Rb2LiScH6 (Fm-3m)

This crystal was modelled from Rb2AgAuH6 (I4/mmm; itself a constructed crystal) by replacing Ag by Li, then replacing Au by Sc.

How was it computed?
We optimised the atoms and lattice with plane-wave PBEsol in VASP, keeping the symmetry. For comparison we relaxed it with the hybrid HSE06 (VASP) and the machine-learned potential MACE-MPA-0.

Computing times, on virtual CPUs of a shared Intel Xeon server
Method | k-points | One run
PBEsol (VASP) | 6×6×6 | not given
r2SCAN (GPAW) | 6×6×6 | 3.2 min on 2 CPUs
HSE06 (VASP) | 3×3×3 | not given
HSE12 (VASP) | 3×3×3 | not given
RPA@r2SCAN (VASP) | n/a | not given
MACE-MPA-0 | n/a | under 1 s on 1 CPU
One run is the wall time to compute the 10-atom cell from scratch, at fixed geometry with those k-points, plus any analysis of its bands, orbitals and charges, which differs between methods. Semilocal runs correct the energies, forces and stresses of HSE06 (VASP) and HSE12 (VASP) for a coarse k-mesh, and a single run's time leaves them out. The RPA's time for a cell covers about twenty starts of its program, on the primitive cell and several k-meshes, which count as one run.

The HSE06 k-mesh is coarse, which can put its gap about 0.05 eV off.

Where are the atoms?
The crystal is cubic (Fm-3m). Its primitive cell in extended XYZ format, in Å:
10
Lattice="-2.9572 4.1822 -2.9572 2.9572 4.1822 2.9572 2.9572 -4.1822 -2.9572" pbc="T T T"
H 0 2.171 0
H 0 6.194 0
H 1.535 0 -1.535
H 1.422 4.182 -1.422
H 1.422 4.182 1.422
H -1.422 4.182 -1.422
Rb 0 2.091 -2.957
Rb 2.957 2.091 0
Li 0 0 0
Sc 0 4.182 0

What is known of its stability?
At 0 K, PBEsol finds no imaginary vibration at the zone centre, though MACE-MPA-0 finds it unstable, with imaginary vibration in a supercell of 80 atoms (down to 50i cm⁻¹). The RPA's numerical error is about 5 meV per atom in a crystal with a clear gap and 15 in one without, or at times three times that, so it doesn't resolve smaller differences. In RPA@r2SCAN (VASP), at the PBEsol geometry and so with some strain energy, this crystal's formation energy from the elements is −0.385 eV/atom.

What does the calculation predict?
Property | Method and value
Band gap (eV) | PBEsol gives 2.44, HSE06 gives 4.13
Formation energy (eV/atom) | PBEsol gives −0.304, HSE06 gives −0.342, MACE-MPA-0 gives −0.325
Volume per atom (Å³) | PBEsol gives 14.63, HSE06 gives 15.27, MACE-MPA-0 gives 15.06
Bulk modulus (GPa) | PBEsol gives 24, MACE-MPA-0 gives 26
Harmonic-mean electron mass (m_e) | PBEsol gives 0.861, HSE06 gives 0.771

In PBEsol the gap is indirect; the valence edge is mainly H s; the conduction edge is mainly Sc d.